Relaxed structures from a DFT study of VO(OiPr)3 adsorbed on hydroxylated α-Al2O3(0001), with 15.3 bridging OH per nm²

They can include metastable forms and reference structures, such as a clean host or a free molecule. Learned potentials proposed many of the starting structures, and made any amorphous part.

The free adsorbate (C9H21O4V), relaxed in r2SCAN+rVV10:
35
C9H21O4V
V -0.274 -0.451 0.362
O 0.408 0.667 -0.534
C -1.671 2.518 1.478
C -2.499 1.394 0.883
C -2.872 1.648 -0.566
O -1.804 0.154 1.003
H -1.4 2.289 2.509
H -0.758 2.658 0.896
H -2.235 3.452 1.468
H -3.413 1.262 1.476
H -3.444 0.81 -0.967
H -3.478 2.553 -0.649
H -1.97 1.779 -1.167
C 1.132 -2.182 -2.297
C -0.354 -2.211 -1.988
C -1.154 -1.281 -2.883
O -0.579 -1.889 -0.617
H 1.314 -2.511 -3.321
H 1.517 -1.166 -2.186
H 1.676 -2.84 -1.619
H -0.728 -3.236 -2.102
H -0.79 -0.257 -2.778
H -2.21 -1.31 -2.616
H -1.052 -1.58 -3.928
C 2.058 1.049 2.444
C 2.092 -0.429 2.102
C 3.113 -0.757 1.028
O 0.796 -0.872 1.702
H 3.026 1.371 2.832
H 1.298 1.25 3.199
H 1.832 1.634 1.55
H 2.318 -1.006 3.007
H 4.117 -0.499 1.368
H 3.09 -1.822 0.791
H 2.897 -0.189 0.121

A slab (Al49C9H42O88V), relaxed in r2SCAN+rVV10 with the first 35 atoms held:
189
Lattice="12.5758 0 0 -6.2879 10.891 0 0 0 31" pbc="T T F"
Al 0.001 0 5
Al 8.085 1.556 5
Al 3.594 3.112 5
Al -0.897 4.668 5
Al 7.187 6.224 5
Al 2.696 7.78 5
Al -1.796 9.335 5
O 11.002 0.59 5.137
O 1.299 1.069 5.137
O 3.871 1.453 5.137
O 6.511 2.146 5.137
O 9.383 2.625 5.137
O -0.621 3.009 5.137
O 2.019 3.702 5.137
O 4.892 4.181 5.137
O 7.464 4.565 5.137
O -2.472 5.258 5.137
O 0.401 5.737 5.137
O 2.972 6.121 5.137
O 5.612 6.814 5.137
O -4.091 7.293 5.137
O -1.519 7.677 5.137
O 1.121 8.369 5.137
O 3.994 8.848 5.137
O 6.565 9.233 5.137
O -3.37 9.925 5.137
O -0.498 10.404 5.137
O 2.074 10.789 5.137
Al 5.391 1.038 6.002
Al 0.899 2.594 6.002
Al 8.984 4.149 6.002
Al 4.492 5.705 6.002
Al 0.001 7.261 6.002
Al -4.49 8.817 6.002
Al 3.594 10.373 6.002
Al 2.696 0.519 6.28
Al 10.779 2.076 6.282
Al 6.29 3.631 6.281
Al 1.797 5.186 6.281
Al -2.694 6.742 6.281
Al 5.391 8.298 6.28
Al 0.899 9.855 6.281
O 4.275 0.065 7.28
O 6.793 0.558 7.281
O 9.596 0.931 7.283
O -0.216 1.622 7.28
O 2.299 2.114 7.277
O 5.109 2.487 7.278
O 7.868 3.178 7.281
O 10.382 3.671 7.278
O 0.617 4.044 7.279
O 3.378 4.73 7.28
O 5.89 5.228 7.278
O 8.699 5.603 7.279
O -1.114 6.288 7.28
O 1.399 6.782 7.276
O 4.208 7.157 7.279
O 6.968 7.846 7.283
O -3.094 8.339 7.278
O -0.284 8.711 7.277
O 2.479 9.401 7.277
O 4.991 9.893 7.28
O -4.777 10.268 7.28
Al -0.001 0.002 8.146
Al 3.598 3.107 8.149
Al 2.693 7.779 8.142
Al -1.795 9.333 8.149
Al 8.087 1.558 8.163
Al -0.897 4.667 8.155
Al 7.188 6.222 8.153
Al 5.396 1.034 8.611
Al 0.897 2.597 8.61
Al 8.981 4.151 8.614
Al 4.489 5.701 8.61
Al -0.004 7.259 8.611
Al -4.496 8.819 8.612
Al 3.591 10.376 8.611
O 8.367 0.1 9.482
O 11.186 0.488 9.469
O 1.121 0.964 9.46
O 3.877 1.674 9.464
O 6.702 2.024 9.47
O 9.193 2.519 9.464
O -0.618 3.238 9.462
O 2.207 3.582 9.471
O 4.714 4.073 9.465
O 7.463 4.794 9.465
O -2.289 5.152 9.466
O 0.215 5.629 9.466
O 2.962 6.331 9.454
O 5.791 6.702 9.47
O 8.292 7.193 9.47
O -1.524 7.898 9.459
O 1.306 8.259 9.46
O 3.795 8.742 9.471
O 6.557 9.46 9.47
O -3.189 9.812 9.47
O -0.686 10.294 9.46
Al 2.703 0.515 10.383
Al 10.78 2.101 10.394
Al 6.305 3.622 10.383
Al 1.794 5.166 10.4
Al -2.698 6.743 10.387
Al 5.38 8.298 10.385
Al 0.892 9.843 10.393
Al -0.007 0.036 10.705
Al 8.088 1.554 10.748
Al 3.585 3.126 10.716
Al -0.916 4.698 10.73
Al 7.156 6.256 10.728
Al 2.656 7.75 10.699
Al -1.81 9.348 10.72
O 4.211 7.326 11.546
O 6.955 0.423 11.593
H 4.835 0.601 11.613
O 9.633 1.234 11.631
O -0.401 1.552 11.616
O 2.461 1.995 11.614
O 5.122 2.655 11.578
O 7.667 3.094 11.621
O -2.063 3.589 11.58
H 8.439 3.686 11.647
O 0.619 4.2 11.579
O 3.184 4.645 11.621
O 6.053 5.107 11.627
H 3.923 5.276 11.629
O 8.697 5.787 11.575
O -1.318 6.222 11.629
O 1.522 6.645 11.578
H -0.568 6.844 11.636
O 6.741 7.788 11.627
O -2.938 8.227 11.617
O -0.273 8.88 11.563
O 5.082 9.832 11.58
O -4.774 10.434 11.574
O -2.209 10.879 11.621
H 0.341 2.179 11.651
H 7.491 8.406 11.659
O 2.269 9.239 11.698
H 3.108 9.72 11.673
H 10.002 0.395 11.917
H 2.874 1.704 12.43
H -1.82 3.234 12.437
H 6.507 4.799 12.417
H -2.519 7.923 12.426
H 7.187 0.158 12.488
H 5.274 2.979 12.466
H 0.758 4.507 12.475
H 8.867 6.054 12.478
H 1.834 6.535 12.482
H 4.302 7.503 12.483
H -0.081 9.133 12.473
H 5.354 9.557 12.459
H -4.627 10.725 12.474
H 11.312 0.797 13.759
H 5.352 1.016 13.801
H 2.393 4.776 13.847
H -2.034 9.681 13.808
H 4.687 5.752 13.893
O 3.622 10.257 13.959
O 2.651 7.46 14.139
O 0.663 9.787 14.102
H 9.151 1.867 14.227
V 2.318 9.186 14.471
C 10.687 0.407 14.573
C 5.722 0.836 14.813
C 2.146 5.212 14.82
H -1.408 8.366 14.844
C -1.614 9.437 14.787
H 1.088 5.483 14.852
C 4.493 6.124 14.902
H 6.651 1.391 14.951
C -0.347 10.24 15.023
C 9.765 1.51 15.056
C 3.017 6.43 15.075
H 5.097 7.019 15.068
H 5.913 9.924 15.266
H 10.353 2.347 15.442
H 4.984 1.209 15.528
H -2.356 9.683 15.55
H 2.327 4.458 15.588
H 4.807 5.362 15.619
C 5.272 10.713 15.666
H 9.123 1.144 15.861
H 0.034 10.055 16.034
H 12.198 0.6 16.089
H 2.83 6.823 16.081
O 2.332 9.244 16.05
H 4.658 10.294 16.466

A slab (Al49C9H42O88V), relaxed in r2SCAN+rVV10 with the first 35 atoms held:
189
Lattice="12.5758 0 0 -6.2879 10.891 0 0 0 31" pbc="T T F"
Al 0.001 0 5
Al 8.085 1.556 5
Al 3.594 3.112 5
Al -0.897 4.668 5
Al 7.187 6.224 5
Al 2.696 7.78 5
Al -1.796 9.335 5
O 11.002 0.59 5.137
O 1.299 1.069 5.137
O 3.871 1.453 5.137
O 6.511 2.146 5.137
O 9.383 2.625 5.137
O -0.621 3.009 5.137
O 2.019 3.702 5.137
O 4.892 4.181 5.137
O 7.464 4.565 5.137
O -2.472 5.258 5.137
O 0.401 5.737 5.137
O 2.972 6.121 5.137
O 5.612 6.814 5.137
O -4.091 7.293 5.137
O -1.519 7.677 5.137
O 1.121 8.369 5.137
O 3.994 8.848 5.137
O 6.565 9.233 5.137
O -3.37 9.925 5.137
O -0.498 10.404 5.137
O 2.074 10.789 5.137
Al 5.391 1.038 6.002
Al 0.899 2.594 6.002
Al 8.984 4.149 6.002
Al 4.492 5.705 6.002
Al 0.001 7.261 6.002
Al -4.49 8.817 6.002
Al 3.594 10.373 6.002
Al 2.697 0.519 6.281
Al 10.78 2.074 6.28
Al 6.289 3.631 6.281
Al 1.797 5.186 6.28
Al -2.694 6.743 6.281
Al 5.391 8.298 6.28
Al 0.897 9.855 6.282
O 4.275 0.067 7.281
O 6.789 0.56 7.278
O 9.6 0.932 7.279
O -0.215 1.619 7.28
O 2.297 2.116 7.278
O 5.106 2.491 7.279
O 7.869 3.177 7.28
O 10.382 3.67 7.276
O 0.614 4.045 7.279
O 3.375 4.734 7.283
O 5.889 5.228 7.278
O 8.699 5.599 7.277
O -1.114 6.289 7.277
O 1.398 6.782 7.281
O 4.206 7.156 7.28
O 6.97 7.844 7.279
O -3.089 8.337 7.281
O -0.285 8.711 7.283
O 2.479 9.402 7.279
O 4.994 9.894 7.278
O -4.772 10.267 7.278
Al -0.9 4.668 8.142
Al 7.188 6.221 8.149
Al 2.694 7.781 8.145
Al -6.283 10.887 8.149
Al 8.086 1.555 8.155
Al 3.595 3.11 8.153
Al -1.794 9.338 8.163
Al 5.388 1.04 8.614
Al 0.896 2.59 8.61
Al 8.979 4.147 8.611
Al 4.487 5.708 8.612
Al -0.002 7.264 8.611
Al -4.485 8.814 8.611
Al 3.592 10.377 8.61
O 8.365 0.127 9.462
O 11.19 0.47 9.471
O 1.121 0.961 9.465
O 3.871 1.683 9.465
O 6.694 2.04 9.466
O 9.198 2.518 9.466
O -0.63 3.219 9.454
O 2.198 3.591 9.47
O 4.699 4.082 9.47
O 7.459 4.786 9.46
O -2.287 5.148 9.461
O 0.202 5.631 9.47
O 2.964 6.349 9.469
O 5.794 6.7 9.471
O 8.297 7.182 9.46
O -1.513 7.88 9.482
O 1.306 8.267 9.469
O 3.816 8.743 9.46
O 6.572 9.453 9.464
O -3.179 9.804 9.471
O -0.688 10.298 9.464
Al 2.713 0.511 10.383
Al 10.777 2.055 10.4
Al 6.285 3.631 10.387
Al 1.787 5.187 10.384
Al -2.701 6.731 10.393
Al 5.398 8.295 10.383
Al 0.9 9.88 10.394
Al -0.008 0.015 10.716
Al 8.067 1.587 10.73
Al 3.564 3.145 10.729
Al -0.937 4.639 10.7
Al 7.173 6.237 10.72
Al 2.689 7.815 10.704
Al -1.793 9.334 10.748
O 0.618 4.215 11.546
O 6.92 0.477 11.58
H 4.847 0.574 11.647
O 9.602 1.089 11.579
O -0.409 1.534 11.62
O 2.46 1.996 11.627
H 0.331 2.165 11.629
O 5.105 2.676 11.575
O 7.665 3.111 11.629
O 10.505 3.534 11.578
H 8.415 3.732 11.637
O 3.148 4.677 11.627
O 6.045 5.116 11.617
O 8.71 5.769 11.563
O 1.49 6.721 11.579
O 4.209 7.323 11.574
O 6.774 7.768 11.621
O -2.926 8.203 11.592
H 7.531 8.381 11.613
O -0.248 9.013 11.631
O 2.294 9.332 11.615
O 5.156 9.775 11.614
O -4.759 10.435 11.578
O -2.213 10.874 11.621
H 3.898 5.295 11.658
O -1.324 6.128 11.698
H -0.484 6.61 11.672
H 3.037 9.959 11.65
H 0.121 8.175 11.916
H 7.163 0.123 12.437
H 2.915 1.687 12.416
H 6.463 4.813 12.427
H 5.569 9.484 12.43
H 9.744 1.393 12.475
H 5.275 2.941 12.478
H -1.76 3.424 12.483
H 0.709 4.395 12.483
H 8.902 6.023 12.474
H 1.762 6.445 12.458
H 4.356 7.614 12.474
H -2.693 7.936 12.487
H -4.61 10.764 12.465
H 1.455 8.556 13.749
H 11.413 1.67 13.847
H 6.955 6.607 13.811
H -4.493 8.823 13.797
H 1.124 2.68 13.897
O 0.034 7.144 13.956
O -0.944 4.352 14.143
O -2.925 6.682 14.106
H -0.687 9.652 14.233
V -1.272 6.079 14.474
C 0.831 8.172 14.566
C 11.167 2.096 14.825
C 7.369 6.366 14.794
C -4.127 8.642 14.81
H 10.104 2.348 14.867
C 0.923 3.051 14.906
H 7.561 5.293 14.86
H -3.19 9.184 14.946
C -3.929 7.152 15.026
C -0.559 3.329 15.079
H 1.508 3.958 15.07
C -0.071 9.287 15.058
H 2.333 6.777 15.244
H 0.531 10.116 15.438
H -4.859 9.027 15.524
H 11.369 1.342 15.588
H 1.251 2.297 15.625
H 6.63 6.629 15.553
C 1.704 7.572 15.651
H -0.713 8.93 15.868
H -3.549 6.966 16.037
H -0.752 3.719 16.085
O -1.253 6.141 16.053
H 2.355 8.341 16.072
H 1.091 7.157 16.454

A slab (Al49C9H42O88V), relaxed in r2SCAN+rVV10 with the first 35 atoms held:
189
Lattice="12.5758 0 0 -6.2879 10.891 0 0 0 31" pbc="T T F"
Al 0.001 0 5
Al 8.085 1.556 5
Al 3.594 3.112 5
Al -0.897 4.668 5
Al 7.187 6.224 5
Al 2.696 7.78 5
Al -1.796 9.335 5
O 11.002 0.59 5.137
O 1.299 1.069 5.137
O 3.871 1.453 5.137
O 6.511 2.146 5.137
O 9.383 2.625 5.137
O -0.621 3.009 5.137
O 2.019 3.702 5.137
O 4.892 4.181 5.137
O 7.464 4.565 5.137
O -2.472 5.258 5.137
O 0.401 5.737 5.137
O 2.972 6.121 5.137
O 5.612 6.814 5.137
O -4.091 7.293 5.137
O -1.519 7.677 5.137
O 1.121 8.369 5.137
O 3.994 8.848 5.137
O 6.565 9.233 5.137
O -3.37 9.925 5.137
O -0.498 10.404 5.137
O 2.074 10.789 5.137
Al 5.391 1.038 6.002
Al 0.899 2.594 6.002
Al 8.984 4.149 6.002
Al 4.492 5.705 6.002
Al 0.001 7.261 6.002
Al -4.49 8.817 6.002
Al 3.594 10.373 6.002
Al 2.696 0.519 6.28
Al 10.78 2.075 6.281
Al 6.29 3.631 6.28
Al 1.796 5.188 6.282
Al -2.693 6.742 6.282
Al 5.39 8.298 6.28
Al 0.899 9.854 6.281
O 4.273 0.068 7.285
O 6.786 0.56 7.278
O 9.598 0.932 7.277
O -0.214 1.621 7.277
O 2.297 2.115 7.281
O 5.104 2.489 7.281
O 7.868 3.177 7.279
O 10.386 3.67 7.281
O 0.613 4.044 7.283
O 3.377 4.734 7.279
O 5.892 5.226 7.277
O 8.702 5.599 7.279
O -1.114 6.29 7.282
O 1.399 6.783 7.279
O 4.21 7.156 7.278
O 6.972 7.842 7.28
O -3.092 8.34 7.279
O -0.284 8.715 7.279
O 2.48 9.4 7.279
O 4.992 9.893 7.274
O -4.774 10.268 7.279
Al 0 -0.001 8.141
Al 8.085 1.554 8.15
Al 3.592 3.114 8.146
Al 7.191 6.219 8.149
Al -0.896 4.67 8.164
Al 2.697 7.779 8.153
Al -1.794 9.334 8.154
Al 5.384 1.041 8.614
Al 0.897 2.596 8.611
Al 8.989 4.147 8.611
Al 4.491 5.709 8.609
Al -0.001 7.263 8.615
Al -4.492 8.812 8.61
Al 3.589 10.372 8.61
O 8.354 0.119 9.455
O 11.193 0.479 9.454
O 1.103 0.964 9.473
O 3.86 1.682 9.474
O 6.692 2.034 9.473
O 9.194 2.516 9.458
O -0.615 3.211 9.482
O 2.203 3.599 9.468
O 4.714 4.075 9.459
O 7.469 4.785 9.464
O -2.279 5.134 9.471
O 0.211 5.631 9.466
O 2.975 6.353 9.459
O 5.8 6.694 9.47
O 8.308 7.183 9.465
O -1.518 7.906 9.465
O 1.305 8.265 9.466
O 3.809 8.743 9.464
O 6.558 9.443 9.454
O -3.191 9.814 9.473
O -0.691 10.306 9.471
Al 2.684 0.52 10.389
Al 10.774 2.062 10.386
Al 6.295 3.627 10.386
Al 1.798 5.216 10.391
Al -2.675 6.732 10.383
Al 5.389 8.279 10.398
Al 0.895 9.857 10.387
Al 8.073 1.572 10.722
Al 3.583 3.149 10.704
Al 7.18 6.237 10.717
Al 2.678 7.813 10.727
Al -1.826 9.368 10.73
Al 6.251 10.863 10.699
Al -0.893 4.662 10.752
O 9.615 1.086 11.535
O -4.771 10.438 11.549
O 4.046 0.011 11.63
O 6.943 0.452 11.617
O 2.383 2.061 11.598
O 5.103 2.658 11.576
O 7.672 3.098 11.63
O -2.028 3.53 11.597
H 8.426 3.714 11.633
O 0.655 4.342 11.632
O 3.195 4.675 11.601
O 6.054 5.108 11.614
H 3.938 5.301 11.634
O 8.718 5.761 11.572
O -1.314 6.203 11.621
O 1.533 6.704 11.581
O 4.212 7.313 11.576
O 6.778 7.757 11.618
O -2.928 8.217 11.627
H 7.519 8.386 11.627
O -0.284 8.901 11.575
O 2.278 9.337 11.629
O 5.118 9.756 11.577
H 3.027 9.96 11.623
H 4.797 0.628 11.659
O -0.425 1.458 11.7
H 0.411 1.944 11.686
H -0.541 6.793 11.65
H 1.043 3.514 11.927
H 7.354 0.152 12.432
H 9.867 1.299 12.442
H 6.465 4.815 12.431
H 1.797 6.351 12.432
H -2.477 7.906 12.417
H 2.679 1.794 12.472
H 5.248 2.945 12.477
H -1.795 3.261 12.49
H 8.883 6.051 12.469
H 4.351 7.619 12.473
H -0.113 9.16 12.48
H 5.434 9.637 12.479
H -4.672 10.621 12.484
H 2.994 3.89 13.72
H 5.997 7.785 13.823
H 8.483 2.303 13.899
H -4.306 8.826 13.853
O 10.443 1.85 14.022
H 0.661 4.993 14.003
O 0.805 2.396 14.193
O 6.182 10.466 14.157
H 2.483 10.758 14.381
V -0.514 1.272 14.536
C 9.171 1.967 14.687
H 3.381 2.462 14.724
C 2.897 3.443 14.713
C 5.761 8.192 14.811
H 4.696 8.427 14.877
C -4.496 9.182 14.868
C 0.692 4.638 15.036
H -3.923 10.097 15.033
C 1.436 3.317 15.101
C 6.596 9.432 15.07
C 8.739 0.601 15.191
H 9.547 3.978 15.355
H 3.414 4.08 15.435
H -0.334 4.515 15.388
H 7.72 0.646 15.58
H 5.987 7.429 15.56
H -4.143 8.426 15.573
H 1.185 5.382 15.666
C 9.242 3.018 15.775
H 9.401 0.264 15.992
O -0.572 1.264 16.115
H 1.348 2.886 16.106
H 6.413 9.805 16.084
H 8.26 3.14 16.237
H 9.955 2.725 16.547

A slab (Al49C9H42O88V), relaxed in r2SCAN+rVV10 with the first 35 atoms held:
189
Lattice="12.5758 0 0 -6.2879 10.891 0 0 0 31" pbc="T T F"
Al 0.001 0 5
Al 8.085 1.556 5
Al 3.594 3.112 5
Al -0.897 4.668 5
Al 7.187 6.224 5
Al 2.696 7.78 5
Al -1.796 9.335 5
O 11.002 0.59 5.137
O 1.299 1.069 5.137
O 3.871 1.453 5.137
O 6.511 2.146 5.137
O 9.383 2.625 5.137
O -0.621 3.009 5.137
O 2.019 3.702 5.137
O 4.892 4.181 5.137
O 7.464 4.565 5.137
O -2.472 5.258 5.137
O 0.401 5.737 5.137
O 2.972 6.121 5.137
O 5.612 6.814 5.137
O -4.091 7.293 5.137
O -1.519 7.677 5.137
O 1.121 8.369 5.137
O 3.994 8.848 5.137
O 6.565 9.233 5.137
O -3.37 9.925 5.137
O -0.498 10.404 5.137
O 2.074 10.789 5.137
Al 5.391 1.038 6.002
Al 0.899 2.594 6.002
Al 8.984 4.149 6.002
Al 4.492 5.705 6.002
Al 0.001 7.261 6.002
Al -4.49 8.817 6.002
Al 3.594 10.373 6.002
Al 2.696 0.519 6.282
Al 10.78 2.075 6.281
Al 6.289 3.631 6.281
Al 1.797 5.187 6.281
Al -2.694 6.743 6.281
Al 5.391 8.299 6.281
Al 0.899 9.854 6.28
O 4.274 0.065 7.283
O 6.787 0.559 7.279
O 9.597 0.933 7.278
O -0.214 1.622 7.28
O 2.299 2.115 7.279
O 5.106 2.489 7.279
O 7.868 3.176 7.281
O 10.382 3.67 7.279
O 0.616 4.045 7.28
O 3.377 4.732 7.279
O 5.891 5.227 7.279
O 8.7 5.6 7.28
O -1.115 6.288 7.28
O 1.399 6.783 7.278
O 4.209 7.156 7.278
O 6.969 7.845 7.282
O -3.094 8.339 7.279
O -0.284 8.712 7.28
O 2.479 9.401 7.275
O 4.993 9.894 7.277
O -4.775 10.268 7.281
Al 3.596 3.11 8.15
Al 2.697 7.781 8.144
Al 8.085 1.552 8.15
Al -0.896 4.667 8.151
Al 7.188 6.222 8.151
Al -1.797 9.332 8.156
Al -6.288 10.89 8.152
Al 5.386 1.035 8.613
Al 0.897 2.592 8.612
Al 8.981 4.146 8.61
Al 4.489 5.707 8.61
Al 0 7.266 8.612
Al -4.496 8.82 8.614
Al 3.592 10.375 8.61
O 8.356 0.111 9.459
O 11.193 0.482 9.456
O 1.116 0.964 9.47
O 3.872 1.679 9.469
O 6.691 2.035 9.469
O 9.194 2.516 9.464
O -0.622 3.231 9.466
O 2.204 3.589 9.469
O 4.706 4.08 9.467
O 7.464 4.788 9.465
O -2.29 5.142 9.47
O 0.212 5.631 9.465
O 2.968 6.34 9.456
O 5.794 6.698 9.474
O 8.299 7.188 9.466
O -1.526 7.896 9.458
O 1.314 8.265 9.464
O 3.804 8.745 9.461
O 6.561 9.454 9.469
O -3.187 9.81 9.477
O -0.689 10.296 9.468
Al 2.7 0.516 10.393
Al 10.781 2.069 10.388
Al 6.288 3.629 10.383
Al 1.797 5.184 10.384
Al -2.693 6.741 10.38
Al 5.385 8.293 10.401
Al 0.892 9.856 10.396
Al 12.557 0.016 10.723
Al 8.062 1.568 10.72
Al 3.569 3.135 10.719
Al -0.921 4.68 10.723
Al 7.167 6.246 10.72
Al 2.679 7.792 10.704
Al -1.81 9.355 10.736
O 9.612 1.095 11.532
O -0.261 8.882 11.539
O 6.94 0.442 11.593
O -0.421 1.536 11.635
O 2.451 2 11.617
O 5.106 2.678 11.592
O 7.671 3.098 11.625
O -2.046 3.554 11.612
H 8.432 3.704 11.625
O 0.622 4.208 11.567
O 3.166 4.657 11.632
O 6.062 5.106 11.63
O 8.71 5.771 11.573
O -1.309 6.213 11.623
O 1.535 6.671 11.582
H -0.549 6.821 11.583
O 4.206 7.325 11.569
O 6.768 7.767 11.627
O -2.933 8.218 11.62
H 7.508 8.397 11.638
O 5.113 9.791 11.574
H 3.054 9.931 11.609
O -4.769 10.431 11.574
O -2.218 10.877 11.637
H 4.836 0.584 11.671
H 0.334 2.148 11.655
H 3.902 5.292 11.664
O 2.304 9.31 11.679
H 2.87 1.706 12.43
H -1.665 3.236 12.434
H 6.524 4.784 12.409
H 1.891 6.439 12.442
H -2.522 7.929 12.438
H 7.293 0.198 12.457
H 9.767 1.161 12.473
H 5.196 3.067 12.462
H 0.808 4.451 12.473
H 8.861 6.069 12.47
H 4.256 7.684 12.463
H 0.037 8.852 12.454
H 5.318 9.561 12.482
H -4.615 10.699 12.48
H 6.537 1.94 13.781
H 8.908 2.716 13.795
H 5.509 6.431 13.789
H -0.508 6.836 13.85
H 6.644 8.658 13.9
O 0.942 8.225 13.981
O 8.387 0.078 14.114
O 3.943 8.56 14.122
V 2.318 9.236 14.466
H 1.558 5.742 14.684
C 0.069 7.31 14.655
C 6.654 1.584 14.807
C 9.076 2.279 14.783
C 5.133 6.589 14.803
H 10.105 1.918 14.857
H 4.197 6.04 14.919
C 6.204 8.87 14.878
H 5.967 0.751 14.971
C 8.091 1.15 15.028
H -1.42 8.829 15.01
H 6.007 9.94 14.972
C 4.925 8.071 15.057
C 0.878 6.247 15.376
H 6.395 2.39 15.497
H 8.936 3.062 15.531
H 5.859 6.189 15.515
C -0.865 8.075 15.574
H 6.928 8.588 15.646
H 0.214 5.495 15.806
H 8.218 0.753 16.043
H -1.58 7.392 16.037
O 2.291 9.205 16.047
H 4.519 8.231 16.063
H 1.468 6.691 16.181
H -0.298 8.572 16.363

The free adsorbate (C9H21O4V), relaxed in r2SCAN+rVV10:
35
C9H21O4V
V -0.053 -0.08 -0.182
O 0.109 0.099 1.383
C 0.23 -4.151 -0.494
C 0.633 -2.877 0.225
C 2.126 -2.797 0.486
O 0.234 -1.774 -0.59
H -0.842 -4.16 -0.687
H 0.755 -4.224 -1.448
H 0.484 -5.023 0.111
H 0.094 -2.805 1.178
H 2.372 -1.873 1.011
H 2.452 -3.639 1.099
H 2.672 -2.821 -0.459
C -4.071 0.29 -0.357
C -2.778 0.888 0.166
C -2.76 2.403 0.087
O -1.704 0.368 -0.617
H -4.916 0.64 0.237
H -4.228 0.586 -1.395
H -4.037 -0.798 -0.309
H -2.62 0.576 1.207
H -2.869 2.725 -0.951
H -1.819 2.795 0.476
H -3.579 2.825 0.672
C 3.137 1.255 0.232
C 2.073 1.911 -0.63
C 1.393 3.075 0.068
O 1.103 0.948 -1.035
H 3.925 1.97 0.471
H 3.583 0.409 -0.291
H 2.694 0.902 1.166
H 2.529 2.264 -1.564
H 2.12 3.855 0.304
H 0.62 3.504 -0.57
H 0.937 2.735 1
